Relaxed surfaces of B (Pnnm)

Miller indices refer to the conventional cell with roughly a = 5.0 Å, b = 5.6 Å, c = 6.9 Å. A slab's termination, or an adsorbate's site, needn't be the most stable one. Unless it was free, the lattice is the bulk crystal's, which may come from another functional.

A (011) slab with CO added as an adsorbate (B112CO), relaxed in r2SCAN with the first 56 atoms held:
114
Lattice="-10.0631 0 0 -5.0315 -8.9138 0 0 0 22.062" pbc="T T F"
B -8.809 -5.851 5.806
B -3.777 -5.851 5.806
B -8.802 -1.394 5.806
B -3.77 -1.394 5.806
B -11.767 -8.067 6.185
B -6.735 -8.067 6.185
B -10.875 -3.61 6.185
B -5.844 -3.61 6.185
B -13.239 -7.223 6.295
B -8.208 -7.223 6.295
B -9.442 -4.486 6.314
B -4.41 -4.486 6.314
B -9.403 -2.766 6.295
B -4.371 -2.766 6.295
B -8.169 -0.029 6.314
B -3.137 -0.029 6.314
B -11.749 -6.578 7.108
B -6.718 -6.578 7.108
B -10.893 -2.121 7.108
B -5.861 -2.121 7.108
B -10.91 -5.071 7.174
B -5.878 -5.071 7.174
B -6.701 -0.614 7.174
B -1.669 -0.614 7.174
B -14.235 -8.096 7.529
B -9.204 -8.096 7.529
B -8.407 -3.639 7.529
B -3.375 -3.639 7.529
B -10.852 -8.065 7.6
B -5.821 -8.065 7.6
B -11.79 -3.608 7.6
B -6.758 -3.608 7.6
B -13.373 -6.603 8.037
B -8.342 -6.603 8.037
B -9.268 -2.146 8.037
B -4.237 -2.146 8.037
B -9.308 -5.058 8.078
B -4.276 -5.058 8.078
B -8.302 -0.601 8.078
B -3.271 -0.601 8.078
B -11.814 -7.132 8.783
B -6.782 -7.132 8.783
B -10.828 -2.675 8.783
B -5.797 -2.675 8.783
B -11.818 -8.888 8.91
B -6.786 -8.888 8.91
B -10.824 -4.431 8.91
B -5.793 -4.431 8.91
B -13.379 -7.987 9.084
B -8.347 -7.987 9.084
B -9.263 -3.53 9.084
B -4.232 -3.53 9.084
B -9.214 -6.438 9.714
B -4.183 -6.438 9.714
B -8.396 -1.981 9.714
B -3.365 -1.981 9.714
B -10.91 -6.228 9.845
B -1.67 -1.758 9.841
B -5.88 -6.28 9.875
B -6.699 -1.785 9.854
B -11.733 -4.659 10.455
B -6.733 -4.701 10.464
B -5.833 -0.225 10.483
B -0.837 -0.235 10.499
B -14.352 -8.285 10.611
B -9.316 -8.242 10.671
B -3.241 -5.504 10.704
B -8.294 -3.795 10.654
B -3.251 -3.766 10.676
B -8.289 -5.547 10.776
B -9.326 -1.114 10.774
B -4.264 -1.087 10.802
B -10.838 -7.602 11.489
B -5.771 -7.613 11.467
B -11.757 -6.057 11.453
B -6.733 -6.076 11.519
B -6.767 -3.177 11.467
B -5.83 -1.607 11.53
B -11.817 -3.184 11.571
B -10.889 -1.608 11.574
B -4.195 -4.624 11.909
B -8.348 -0.176 11.9
B -9.238 -4.632 11.977
B -5.838 -4.611 11.985
B -6.716 -0.096 12.013
B -3.334 -0.125 12.009
B -10.899 -4.616 12.063
B -1.67 -0.045 12.106
B -14.23 -7.603 12.267
B -13.35 -6.138 12.275
B -9.282 -7.557 12.41
B -8.317 -6.142 12.443
B -8.351 -3.149 12.4
B -9.225 -1.646 12.443
B -3.388 -3.188 12.486
B -4.235 -1.649 12.484
B -11.868 -5.555 13.174
B -6.809 -3.765 13.208
B -10.875 -8.081 13.316
B -5.596 -8.023 13.288
B -6.684 -5.549 13.287
B -8.173 -4.677 13.266
B -11.954 -3.824 13.298
B -5.802 -0.953 13.257
B -0.712 -0.954 13.293
B -9.299 -0.116 13.258
B -4.393 -0.082 13.306
B -3.4 -4.86 13.475
B -11.372 -2.395 13.727
B -6.283 -2.37 13.709
B -11.947 -6.92 14.096
B -5.503 -6.472 14.115
C -4.089 -5.973 14.457
O -13.166 -6.969 14.807

A (011) slab (B112), relaxed in r2SCAN with the first 56 atoms held:
112
Lattice="-10.0631 0 0 -5.0315 -8.9138 0 0 0 22.062" pbc="T T F"
B -8.809 -5.851 5.806
B -3.777 -5.851 5.806
B -8.802 -1.394 5.806
B -3.77 -1.394 5.806
B -11.767 -8.067 6.185
B -6.735 -8.067 6.185
B -10.875 -3.61 6.185
B -5.844 -3.61 6.185
B -13.239 -7.223 6.295
B -8.208 -7.223 6.295
B -9.442 -4.486 6.314
B -4.41 -4.486 6.314
B -9.403 -2.766 6.295
B -4.371 -2.766 6.295
B -8.169 -0.029 6.314
B -3.137 -0.029 6.314
B -11.749 -6.578 7.108
B -6.718 -6.578 7.108
B -10.893 -2.121 7.108
B -5.861 -2.121 7.108
B -10.91 -5.071 7.174
B -5.878 -5.071 7.174
B -6.701 -0.614 7.174
B -1.669 -0.614 7.174
B -14.235 -8.096 7.529
B -9.204 -8.096 7.529
B -8.407 -3.639 7.529
B -3.375 -3.639 7.529
B -10.852 -8.065 7.6
B -5.821 -8.065 7.6
B -11.79 -3.608 7.6
B -6.758 -3.608 7.6
B -13.373 -6.603 8.037
B -8.342 -6.603 8.037
B -9.268 -2.146 8.037
B -4.237 -2.146 8.037
B -9.308 -5.058 8.078
B -4.276 -5.058 8.078
B -8.302 -0.601 8.078
B -3.271 -0.601 8.078
B -11.814 -7.132 8.783
B -6.782 -7.132 8.783
B -10.828 -2.675 8.783
B -5.797 -2.675 8.783
B -11.818 -8.888 8.91
B -6.786 -8.888 8.91
B -10.824 -4.431 8.91
B -5.793 -4.431 8.91
B -13.379 -7.987 9.084
B -8.347 -7.987 9.084
B -9.263 -3.53 9.084
B -4.232 -3.53 9.084
B -9.214 -6.438 9.714
B -4.183 -6.438 9.714
B -8.396 -1.981 9.714
B -3.365 -1.981 9.714
B -10.912 -6.234 9.848
B -5.88 -6.23 9.845
B -6.699 -1.776 9.847
B -1.667 -1.776 9.847
B -11.78 -4.685 10.478
B -6.748 -4.685 10.479
B -5.832 -0.228 10.478
B -0.8 -0.227 10.479
B -14.335 -8.24 10.653
B -9.302 -8.241 10.652
B -8.309 -3.784 10.652
B -3.279 -3.784 10.652
B -8.313 -5.54 10.779
B -3.282 -5.54 10.78
B -9.298 -1.083 10.779
B -4.266 -1.083 10.779
B -10.818 -7.613 11.483
B -5.787 -7.613 11.484
B -11.785 -6.069 11.525
B -6.752 -6.07 11.524
B -11.825 -3.157 11.482
B -6.792 -3.157 11.484
B -10.858 -1.612 11.523
B -5.827 -1.612 11.524
B -10.923 -4.577 12.032
B -9.274 -4.607 11.962
B -5.891 -4.578 12.033
B -4.243 -4.607 11.964
B -3.305 -0.151 11.962
B -8.336 -0.15 11.962
B -6.688 -0.12 12.033
B -1.656 -0.12 12.033
B -14.248 -7.6 12.388
B -9.217 -7.601 12.387
B -8.393 -3.144 12.388
B -3.363 -3.144 12.387
B -13.409 -6.094 12.455
B -8.378 -6.094 12.453
B -9.233 -1.637 12.454
B -4.202 -1.637 12.453
B -10.685 -8.186 13.249
B -11.957 -3.729 13.248
B -6.926 -3.73 13.249
B -5.653 -8.187 13.25
B -11.917 -5.449 13.266
B -6.888 -5.45 13.267
B -5.693 -0.992 13.266
B -0.659 -0.993 13.267
B -8.36 -4.606 13.378
B -3.326 -4.605 13.377
B -9.251 -0.148 13.377
B -4.221 -0.148 13.376
B -11.321 -6.822 13.754
B -6.289 -6.822 13.756
B -11.322 -2.364 13.755
B -6.292 -2.365 13.754

A (011) slab (B112), relaxed in HSE06+D4 with the first 56 atoms held:
112
Lattice="-10.0631 0 0 -5.0315 -8.9138 0 0 0 22.062" pbc="T T F"
B -8.809 -5.851 5.806
B -3.777 -5.851 5.806
B -8.802 -1.394 5.806
B -3.77 -1.394 5.806
B -11.767 -8.067 6.185
B -6.735 -8.067 6.185
B -10.875 -3.61 6.185
B -5.844 -3.61 6.185
B -13.239 -7.223 6.295
B -8.208 -7.223 6.295
B -9.442 -4.486 6.314
B -4.41 -4.486 6.314
B -9.403 -2.766 6.295
B -4.371 -2.766 6.295
B -8.169 -0.029 6.314
B -3.137 -0.029 6.314
B -11.749 -6.578 7.108
B -6.718 -6.578 7.108
B -10.893 -2.121 7.108
B -5.861 -2.121 7.108
B -10.91 -5.071 7.174
B -5.878 -5.071 7.174
B -6.701 -0.614 7.174
B -1.669 -0.614 7.174
B -14.235 -8.096 7.529
B -9.204 -8.096 7.529
B -8.407 -3.639 7.529
B -3.375 -3.639 7.529
B -10.852 -8.065 7.6
B -5.821 -8.065 7.6
B -11.79 -3.608 7.6
B -6.758 -3.608 7.6
B -13.373 -6.603 8.037
B -8.342 -6.603 8.037
B -9.268 -2.146 8.037
B -4.237 -2.146 8.037
B -9.308 -5.058 8.078
B -4.276 -5.058 8.078
B -8.302 -0.601 8.078
B -3.271 -0.601 8.078
B -11.814 -7.132 8.783
B -6.782 -7.132 8.783
B -10.828 -2.675 8.783
B -5.797 -2.675 8.783
B -11.818 -8.888 8.91
B -6.786 -8.888 8.91
B -10.824 -4.431 8.91
B -5.793 -4.431 8.91
B -13.379 -7.987 9.084
B -8.347 -7.987 9.084
B -9.263 -3.53 9.084
B -4.232 -3.53 9.084
B -9.214 -6.438 9.714
B -4.183 -6.438 9.714
B -8.396 -1.981 9.714
B -3.365 -1.981 9.714
B -10.911 -6.241 9.848
B -5.88 -6.241 9.848
B -6.699 -1.784 9.848
B -1.668 -1.784 9.848
B -11.782 -4.679 10.451
B -6.751 -4.679 10.451
B -5.828 -0.222 10.451
B -0.796 -0.222 10.451
B -14.33 -8.237 10.627
B -9.298 -8.237 10.627
B -8.312 -3.78 10.627
B -3.28 -3.78 10.627
B -8.309 -5.531 10.755
B -3.278 -5.531 10.755
B -9.301 -1.074 10.755
B -4.27 -1.074 10.755
B -10.815 -7.604 11.442
B -5.783 -7.604 11.442
B -11.827 -3.148 11.442
B -6.796 -3.148 11.442
B -11.79 -6.057 11.501
B -6.758 -6.057 11.501
B -10.852 -1.6 11.501
B -5.821 -1.6 11.501
B -9.277 -4.598 11.923
B -4.245 -4.598 11.923
B -8.334 -0.141 11.923
B -3.302 -0.141 11.923
B -10.927 -4.568 11.996
B -5.896 -4.568 11.996
B -6.683 -0.111 11.996
B -1.652 -0.111 11.996
B -14.245 -7.593 12.341
B -9.214 -7.593 12.341
B -8.396 -3.136 12.341
B -3.365 -3.136 12.341
B -13.408 -6.082 12.418
B -8.376 -6.082 12.418
B -9.234 -1.625 12.418
B -4.203 -1.625 12.418
B -10.68 -8.17 13.195
B -5.649 -8.17 13.195
B -11.924 -5.431 13.225
B -6.892 -5.431 13.225
B -11.962 -3.713 13.195
B -6.93 -3.713 13.195
B -5.687 -0.974 13.225
B -0.655 -0.974 13.225
B -8.357 -4.586 13.329
B -3.326 -4.586 13.329
B -9.253 -0.129 13.329
B -4.222 -0.129 13.329
B -11.33 -6.809 13.694
B -6.299 -6.809 13.694
B -11.312 -2.352 13.694
B -6.28 -2.352 13.694

A (011) slab with CO added as an adsorbate (B112CO), relaxed in HSE06+D4 with the first 56 atoms held:
114
Lattice="-10.0631 0 0 -5.0315 -8.9138 0 0 0 22.062" pbc="T T F"
B -8.809 -5.851 5.806
B -3.777 -5.851 5.806
B -8.802 -1.394 5.806
B -3.77 -1.394 5.806
B -11.767 -8.067 6.185
B -6.735 -8.067 6.185
B -10.875 -3.61 6.185
B -5.844 -3.61 6.185
B -13.239 -7.223 6.295
B -8.208 -7.223 6.295
B -9.442 -4.486 6.314
B -4.41 -4.486 6.314
B -9.403 -2.766 6.295
B -4.371 -2.766 6.295
B -8.169 -0.029 6.314
B -3.137 -0.029 6.314
B -11.749 -6.578 7.108
B -6.718 -6.578 7.108
B -10.893 -2.121 7.108
B -5.861 -2.121 7.108
B -10.91 -5.071 7.174
B -5.878 -5.071 7.174
B -6.701 -0.614 7.174
B -1.669 -0.614 7.174
B -14.235 -8.096 7.529
B -9.204 -8.096 7.529
B -8.407 -3.639 7.529
B -3.375 -3.639 7.529
B -10.852 -8.065 7.6
B -5.821 -8.065 7.6
B -11.79 -3.608 7.6
B -6.758 -3.608 7.6
B -13.373 -6.603 8.037
B -8.342 -6.603 8.037
B -9.268 -2.146 8.037
B -4.237 -2.146 8.037
B -9.308 -5.058 8.078
B -4.276 -5.058 8.078
B -8.302 -0.601 8.078
B -3.271 -0.601 8.078
B -11.814 -7.132 8.783
B -6.782 -7.132 8.783
B -10.828 -2.675 8.783
B -5.797 -2.675 8.783
B -11.818 -8.888 8.91
B -6.786 -8.888 8.91
B -10.824 -4.431 8.91
B -5.793 -4.431 8.91
B -13.379 -7.987 9.084
B -8.347 -7.987 9.084
B -9.263 -3.53 9.084
B -4.232 -3.53 9.084
B -9.214 -6.438 9.714
B -4.183 -6.438 9.714
B -8.396 -1.981 9.714
B -3.365 -1.981 9.714
B -10.909 -6.228 9.839
B -6.702 -1.784 9.846
B -1.673 -1.762 9.838
B -5.878 -6.281 9.867
B -11.736 -4.652 10.431
B -6.738 -4.694 10.436
B -5.834 -0.22 10.453
B -0.837 -0.227 10.474
B -14.355 -8.283 10.586
B -9.318 -8.237 10.644
B -8.297 -3.791 10.631
B -3.234 -5.497 10.676
B -3.254 -3.762 10.652
B -9.336 -1.107 10.748
B -8.284 -5.539 10.751
B -4.273 -1.077 10.773
B -5.769 -7.606 11.435
B -11.765 -6.046 11.426
B -6.769 -3.173 11.429
B -10.846 -7.595 11.451
B -6.736 -6.066 11.493
B -11.822 -3.179 11.531
B -10.888 -1.597 11.549
B -5.83 -1.597 11.502
B -9.244 -4.625 11.937
B -5.838 -4.605 11.945
B -4.196 -4.622 11.87
B -8.354 -0.17 11.859
B -10.905 -4.61 12.028
B -6.722 -0.09 11.969
B -3.335 -0.12 11.966
B -1.67 -0.037 12.071
B -14.23 -7.594 12.226
B -13.352 -6.132 12.237
B -9.287 -7.546 12.367
B -8.316 -6.138 12.405
B -3.394 -3.187 12.446
B -8.353 -3.139 12.358
B -9.229 -1.635 12.407
B -4.242 -1.647 12.438
B -11.879 -5.545 13.136
B -5.599 -8.005 13.239
B -6.679 -5.543 13.245
B -8.164 -4.669 13.206
B -6.803 -3.758 13.157
B -5.819 -0.942 13.212
B -9.301 -0.096 13.219
B -4.416 -0.074 13.237
B -10.892 -8.069 13.261
B -11.963 -3.813 13.251
B -0.714 -0.941 13.252
B -3.412 -4.861 13.436
B -11.378 -2.385 13.681
B -6.291 -2.361 13.66
B -11.969 -6.915 14.042
B -5.499 -6.459 14.077
C -4.096 -5.975 14.41
O -13.183 -6.972 14.742

A (011) slab with H added as an adsorbate (B112H), relaxed in r2SCAN with the first 56 atoms held:
113
Lattice="-10.0631 0 0 -5.0315 -8.9138 0 0 0 22.062" pbc="T T F"
B -8.809 -5.851 5.806
B -3.777 -5.851 5.806
B -8.802 -1.394 5.806
B -3.77 -1.394 5.806
B -11.767 -8.067 6.185
B -6.735 -8.067 6.185
B -10.875 -3.61 6.185
B -5.844 -3.61 6.185
B -13.239 -7.223 6.295
B -8.208 -7.223 6.295
B -9.442 -4.486 6.314
B -4.41 -4.486 6.314
B -9.403 -2.766 6.295
B -4.371 -2.766 6.295
B -8.169 -0.029 6.314
B -3.137 -0.029 6.314
B -11.749 -6.578 7.108
B -6.718 -6.578 7.108
B -10.893 -2.121 7.108
B -5.861 -2.121 7.108
B -10.91 -5.071 7.174
B -5.878 -5.071 7.174
B -6.701 -0.614 7.174
B -1.669 -0.614 7.174
B -14.235 -8.096 7.529
B -9.204 -8.096 7.529
B -8.407 -3.639 7.529
B -3.375 -3.639 7.529
B -10.852 -8.065 7.6
B -5.821 -8.065 7.6
B -11.79 -3.608 7.6
B -6.758 -3.608 7.6
B -13.373 -6.603 8.037
B -8.342 -6.603 8.037
B -9.268 -2.146 8.037
B -4.237 -2.146 8.037
B -9.308 -5.058 8.078
B -4.276 -5.058 8.078
B -8.302 -0.601 8.078
B -3.271 -0.601 8.078
B -11.814 -7.132 8.783
B -6.782 -7.132 8.783
B -10.828 -2.675 8.783
B -5.797 -2.675 8.783
B -11.818 -8.888 8.91
B -6.786 -8.888 8.91
B -10.824 -4.431 8.91
B -5.793 -4.431 8.91
B -13.379 -7.987 9.084
B -8.347 -7.987 9.084
B -9.263 -3.53 9.084
B -4.232 -3.53 9.084
B -9.214 -6.438 9.714
B -4.183 -6.438 9.714
B -8.396 -1.981 9.714
B -3.365 -1.981 9.714
B -10.911 -6.233 9.846
B -5.879 -6.229 9.846
B -6.699 -1.775 9.846
B -1.665 -1.781 9.853
B -11.78 -4.684 10.478
B -6.744 -4.686 10.476
B -5.836 -0.227 10.481
B -0.802 -0.225 10.457
B -14.33 -8.248 10.66
B -9.309 -8.242 10.65
B -8.309 -3.785 10.651
B -3.275 -3.785 10.654
B -8.311 -5.54 10.778
B -3.281 -5.54 10.778
B -9.294 -1.074 10.774
B -4.272 -1.084 10.778
B -10.821 -7.614 11.483
B -5.779 -7.623 11.49
B -11.786 -6.068 11.527
B -6.751 -6.069 11.52
B -11.823 -3.16 11.48
B -6.791 -3.158 11.483
B -10.846 -1.603 11.525
B -5.829 -1.613 11.524
B -10.92 -4.572 12.029
B -9.271 -4.606 11.96
B -5.888 -4.58 12.029
B -4.238 -4.609 11.964
B -8.351 -0.153 11.963
B -6.7 -0.121 12.036
B -3.305 -0.149 11.95
B -1.656 -0.115 12.013
B -14.246 -7.604 12.401
B -9.217 -7.601 12.385
B -8.395 -3.137 12.381
B -3.36 -3.144 12.393
B -9.237 -1.638 12.437
B -13.41 -6.098 12.451
B -8.374 -6.095 12.451
B -4.201 -1.637 12.454
B -10.683 -8.188 13.25
B -5.667 -8.19 13.215
B -11.949 -3.726 13.247
B -6.923 -3.732 13.243
B -0.672 -0.986 13.239
B -6.878 -5.452 13.261
B -11.916 -5.443 13.264
B -5.691 -0.992 13.268
B -8.356 -4.605 13.375
B -3.328 -4.608 13.383
B -4.217 -0.149 13.37
B -9.207 -0.15 13.48
B -11.288 -6.807 13.743
B -6.282 -6.83 13.746
B -6.26 -2.38 13.745
B -11.348 -2.343 13.754
H -8.65 -0.146 14.532

A (011) slab with H added as an adsorbate (B112H), relaxed in HSE06+D4 with the first 56 atoms held:
113
Lattice="-10.0631 0 0 -5.0315 -8.9138 0 0 0 22.062" pbc="T T F"
B -8.809 -5.851 5.806
B -3.777 -5.851 5.806
B -8.802 -1.394 5.806
B -3.77 -1.394 5.806
B -11.767 -8.067 6.185
B -6.735 -8.067 6.185
B -10.875 -3.61 6.185
B -5.844 -3.61 6.185
B -13.239 -7.223 6.295
B -8.208 -7.223 6.295
B -9.442 -4.486 6.314
B -4.41 -4.486 6.314
B -9.403 -2.766 6.295
B -4.371 -2.766 6.295
B -8.169 -0.029 6.314
B -3.137 -0.029 6.314
B -11.749 -6.578 7.108
B -6.718 -6.578 7.108
B -10.893 -2.121 7.108
B -5.861 -2.121 7.108
B -10.91 -5.071 7.174
B -5.878 -5.071 7.174
B -6.701 -0.614 7.174
B -1.669 -0.614 7.174
B -14.235 -8.096 7.529
B -9.204 -8.096 7.529
B -8.407 -3.639 7.529
B -3.375 -3.639 7.529
B -10.852 -8.065 7.6
B -5.821 -8.065 7.6
B -11.79 -3.608 7.6
B -6.758 -3.608 7.6
B -13.373 -6.603 8.037
B -8.342 -6.603 8.037
B -9.268 -2.146 8.037
B -4.237 -2.146 8.037
B -9.308 -5.058 8.078
B -4.276 -5.058 8.078
B -8.302 -0.601 8.078
B -3.271 -0.601 8.078
B -11.814 -7.132 8.783
B -6.782 -7.132 8.783
B -10.828 -2.675 8.783
B -5.797 -2.675 8.783
B -11.818 -8.888 8.91
B -6.786 -8.888 8.91
B -10.824 -4.431 8.91
B -5.793 -4.431 8.91
B -13.379 -7.987 9.084
B -8.347 -7.987 9.084
B -9.263 -3.53 9.084
B -4.232 -3.53 9.084
B -9.214 -6.438 9.714
B -4.183 -6.438 9.714
B -8.396 -1.981 9.714
B -3.365 -1.981 9.714
B -10.91 -6.238 9.845
B -5.878 -6.238 9.847
B -6.7 -1.782 9.847
B -1.665 -1.782 9.849
B -6.747 -4.678 10.449
B -0.798 -0.219 10.427
B -11.783 -4.674 10.451
B -5.834 -0.221 10.453
B -14.327 -8.246 10.633
B -9.308 -8.237 10.624
B -8.313 -3.78 10.627
B -3.277 -3.78 10.63
B -9.299 -1.066 10.749
B -8.307 -5.53 10.753
B -3.277 -5.53 10.752
B -4.277 -1.075 10.753
B -10.818 -7.606 11.443
B -5.775 -7.616 11.445
B -11.826 -3.15 11.442
B -6.795 -3.149 11.444
B -11.79 -6.054 11.5
B -6.755 -6.056 11.495
B -10.843 -1.59 11.498
B -5.825 -1.6 11.501
B -9.273 -4.598 11.923
B -4.238 -4.601 11.926
B -8.351 -0.146 11.926
B -3.303 -0.14 11.91
B -10.924 -4.561 11.993
B -5.89 -4.57 11.99
B -6.698 -0.112 12.001
B -1.654 -0.106 11.972
B -9.214 -7.593 12.34
B -8.399 -3.129 12.337
B -14.245 -7.597 12.356
B -13.409 -6.086 12.412
B -8.371 -6.082 12.414
B -3.363 -3.136 12.352
B -9.24 -1.627 12.401
B -4.201 -1.625 12.418
B -10.679 -8.173 13.198
B -5.665 -8.175 13.158
B -11.92 -5.426 13.221
B -6.878 -5.433 13.217
B -11.954 -3.712 13.197
B -6.924 -3.715 13.189
B -5.687 -0.976 13.23
B -0.674 -0.969 13.192
B -8.35 -4.588 13.329
B -3.331 -4.593 13.345
B -4.218 -0.133 13.323
B -9.211 -0.137 13.437
B -11.286 -6.791 13.685
B -6.281 -6.814 13.684
B -6.237 -2.374 13.695
B -11.355 -2.325 13.694
H -8.661 -0.131 14.491

A (011) slab (B84), relaxed in r2SCAN+rVV10:
84
Lattice="5.0289 0 0 0 8.9065 0 0 0 26.4114" pbc="T T F"
B 1.255 3.061 7.06
B 1.259 7.515 7.06
B 3.332 0.845 7.427
B 4.211 5.298 7.427
B 1.859 1.689 7.544
B 0.656 6.143 7.544
B 0.617 4.426 7.561
B 1.897 8.879 7.561
B 3.347 2.334 8.356
B 4.183 3.838 8.426
B 4.197 6.787 8.356
B 3.361 8.292 8.426
B 0.864 0.82 8.778
B 4.245 0.848 8.844
B 1.651 5.273 8.778
B 3.298 5.301 8.844
B 1.726 2.312 9.284
B 0.754 3.853 9.329
B 0.788 6.765 9.284
B 1.761 8.306 9.329
B 3.289 1.779 10.031
B 4.254 6.232 10.031
B 3.28 0.023 10.153
B 4.264 4.476 10.153
B 1.724 0.926 10.33
B 0.79 5.379 10.33
B 0.868 2.475 10.966
B 1.646 6.928 10.966
B 4.194 2.648 11.119
B 3.349 7.101 11.119
B 3.328 4.241 11.702
B 4.215 8.694 11.702
B 0.769 0.679 11.888
B 1.745 5.132 11.888
B 1.777 3.381 12.026
B 0.737 7.835 12.026
B 4.262 1.335 12.702
B 3.281 5.788 12.702
B 3.327 2.894 12.794
B 4.217 7.347 12.794
B 0.826 4.308 13.168
B 4.203 4.368 13.243
B 1.689 8.762 13.168
B 3.34 8.822 13.243
B 0.812 1.33 13.618
B 1.702 5.783 13.618
B 1.748 2.889 13.71
B 0.767 7.342 13.71
B 4.291 0.842 14.386
B 3.252 5.295 14.386
B 3.283 3.545 14.523
B 4.26 7.998 14.523
B 1.701 4.436 14.71
B 0.814 8.889 14.71
B 1.68 1.576 15.293
B 0.835 6.029 15.293
B 3.383 1.748 15.446
B 4.161 6.202 15.446
B 4.239 3.298 16.082
B 3.305 7.751 16.082
B 0.765 4.201 16.258
B 1.749 8.654 16.258
B 0.774 2.445 16.381
B 1.74 6.898 16.381
B 3.268 0.371 17.082
B 4.241 1.911 17.127
B 4.275 4.824 17.082
B 3.303 6.365 17.127
B 1.73 3.376 17.567
B 3.378 3.404 17.633
B 0.784 7.829 17.567
B 4.165 7.857 17.633
B 1.668 0.385 17.985
B 0.846 4.839 17.985
B 0.832 1.89 18.055
B 1.682 6.343 18.055
B 4.373 2.534 18.867
B 4.412 4.251 18.85
B 3.17 6.987 18.867
B 3.132 8.704 18.85
B 0.817 3.379 18.985
B 1.697 7.832 18.985
B 3.77 1.162 19.352
B 3.774 5.615 19.352

A (112) slab (B140), relaxed in r2SCAN+rVV10:
140
Lattice="7.524 0 0 -0.8017 10.1967 0 0 0 25.2632" pbc="T T F"
B 0.373 4.589 6.373
B 6.951 5.839 6.363
B 5.993 4.335 6.545
B 4.73 0.082 6.918
B 3.91 1.401 6.893
B 0.601 0.357 7.124
B 7.087 1.488 7.076
B 4.494 4.634 7.081
B 6.362 7.162 7.052
B 5.607 10.109 7.101
B 1.525 3.699 7.17
B 6.059 2.788 7.288
B 1.762 8.057 7.395
B 2.758 2.431 7.516
B 5.753 5.634 7.738
B 5.73 8.544 7.707
B 0.932 9.509 7.699
B 3.104 4.169 7.826
B 2.729 9.407 7.781
B 5.507 1.262 7.924
B 1.059 2.108 7.948
B 4.817 7.088 7.896
B 0.187 7.897 8.021
B 3.147 7.628 8.273
B 6.304 4.066 8.444
B 1.545 6.679 8.419
B 0.438 3.71 8.542
B 1.711 4.98 8.496
B 5.221 2.647 8.821
B 3.611 2.959 9.005
B 2.372 1.662 9.129
B 4.747 8.18 9.247
B 1.771 10.081 9.188
B 0.188 9.184 9.329
B 3.098 8.906 9.517
B 0.882 2.439 9.692
B 2.984 4.441 9.686
B 5.981 5.275 9.724
B 0.551 7.488 9.679
B 5.857 1.064 9.761
B 2.308 7.296 9.872
B 1.222 4.149 10.054
B 6.389 9.975 10.143
B 5.215 6.802 10.228
B 2.46 2.859 10.392
B 1.559 8.76 10.449
B 4.598 9.645 10.411
B 6.937 6.59 10.468
B 7.358 1.517 10.556
B 4.382 5.217 10.562
B 2.972 1.16 10.922
B -0.229 4.918 10.921
B 4.623 0.941 11.028
B 5.72 3.981 11.018
B 2.735 6.107 10.96
B 5.852 2.254 11.071
B 0.33 0.258 11.694
B 1.433 5.262 11.715
B 5.965 7.349 11.747
B 5.829 9.146 11.696
B 1.982 0.05 11.788
B 4.378 6.448 11.818
B -0.229 6.132 12.149
B 2.624 2.608 12.221
B 4.745 4.762 12.248
B 4.283 9.874 12.187
B 7.125 1.728 12.299
B 1.722 8.506 12.273
B 6.471 4.569 12.47
B 5.341 1.379 12.586
B 2.985 7.256 12.678
B 1.855 4.066 12.793
B 6.603 0.129 12.99
B 3.581 3.873 13.015
B 5.702 6.027 13.042
B 1.2 6.906 12.965
B 1.031 2.502 13.114
B 3.241 8.957 13.076
B 3.948 2.187 13.445
B 2.36 1.286 13.516
B 6.893 3.373 13.548
B 6.344 8.584 13.475
B 0.472 8.377 13.569
B 1.695 9.686 13.568
B 2.606 4.654 14.245
B 2.474 6.381 14.192
B 3.703 7.694 14.235
B 5.591 2.528 14.304
B 1.031 3.717 14.342
B 5.353 7.475 14.341
B 3.944 3.418 14.701
B 0.968 7.117 14.708
B 1.388 2.045 14.795
B 5.965 10.071 14.815
B 5.866 5.776 14.871
B 2.926 9.187 14.852
B 3.111 1.833 15.035
B 1.135 8.857 15.12
B 7.104 4.486 15.209
B 6.018 1.339 15.391
B 2.345 3.36 15.539
B 2.469 7.57 15.502
B 0.251 1.146 15.585
B 5.341 4.194 15.577
B -0.08 6.195 15.571
B 4.426 9.926 15.746
B -0.188 9.648 15.934
B 3.578 0.454 16.016
B 5.954 6.973 16.134
B 5.753 8.75 16.075
B 4.714 5.676 16.259
B 3.105 5.987 16.442
B 0.363 4.925 16.721
B 6.781 1.955 16.845
B 6.615 3.655 16.767
B 2.022 4.569 16.819
B 5.178 1.007 16.99
B 0.615 0.738 17.242
B -0.257 6.527 17.315
B 2.818 7.373 17.34
B 3.509 1.546 17.368
B 5.222 4.466 17.437
B 2.573 3.001 17.525
B 4.795 9.425 17.482
B 2.596 0.09 17.556
B 6.592 9.322 17.564
B 5.568 6.203 17.747
B 6.563 0.577 17.869
B 2.267 5.847 17.975
B 6.801 4.936 18.093
B 0.201 8.277 18.139
B 1.963 1.473 18.211
B 3.832 4.001 18.182
B 1.239 7.147 18.187
B 1.917 8.723 18.162
B 3.595 8.553 18.346
B 4.416 7.234 18.37
B 2.332 4.299 18.718
B 1.374 2.796 18.9
B 0.428 4.046 18.89
